Relaxed point defects in AgCu3Sc4 (Im-3m)

Each is one defect in a periodic cell, named by the atoms that it adds and removes. Nearby atoms may have rearranged, and its site needn't be the most stable one. Unless it was free, the lattice is the bulk crystal's, which may come from another functional.

One Cu vacancy (Ag6Cu17Sc24), relaxed in r2SCAN:
47
Lattice="-6.575 0 6.575 3.2875 -9.8626 3.2875 13.1501 -19.7251 13.1501" pbc="T T T"
Sc 1.636 -4.926 1.653
Ag 3.287 -9.859 3.298
Cu 0 -3.25 3.288
Sc 1.649 -8.208 4.938
Sc 4.918 -8.208 4.946
Sc -1.636 -4.926 4.922
Sc 1.649 -4.942 4.938
Ag 6.575 -13.153 6.585
Cu 0.012 -9.856 6.576
Cu 3.288 -9.931 6.575
Cu 6.563 -9.856 6.574
Ag -0.043 -6.575 6.577
Cu -3.288 -3.305 6.575
Sc 8.205 -14.805 8.234
Sc 1.633 -11.502 8.228
Sc 4.931 -11.506 8.219
Sc -1.642 -8.223 8.223
Sc 1.657 -8.208 8.204
Cu -3.29 -6.575 9.799
Cu 3.3 -13.157 9.864
Cu 6.575 -13.081 9.863
Ag 3.288 -9.859 9.852
Cu 0 -9.826 9.863
Sc 8.214 -18.071 11.499
Sc 11.498 -18.086 11.516
Sc 1.646 -14.79 11.511
Sc 4.945 -14.805 11.491
Sc 8.214 -14.804 11.499
Sc -1.633 -11.502 11.498
Sc 1.644 -11.506 11.506
Cu 13.138 -23.019 13.149
Cu 9.863 -19.763 13.15
Cu 3.288 -16.438 13.15
Cu 6.578 -16.438 13.214
Cu 3.288 -13.186 13.15
Sc 8.208 -21.373 14.803
Sc 11.506 -21.369 14.794
Sc 4.929 -18.085 14.789
Sc 8.227 -18.086 14.785
Sc 4.929 -14.79 14.789
Cu 13.15 -26.3 16.438
Ag 9.863 -23.016 16.428
Cu 6.575 -19.708 16.438
Ag 3.331 -16.438 16.436
Sc 4.942 -21.373 18.073
Sc 8.219 -21.369 18.081
Cu 9.863 -26.3 19.725
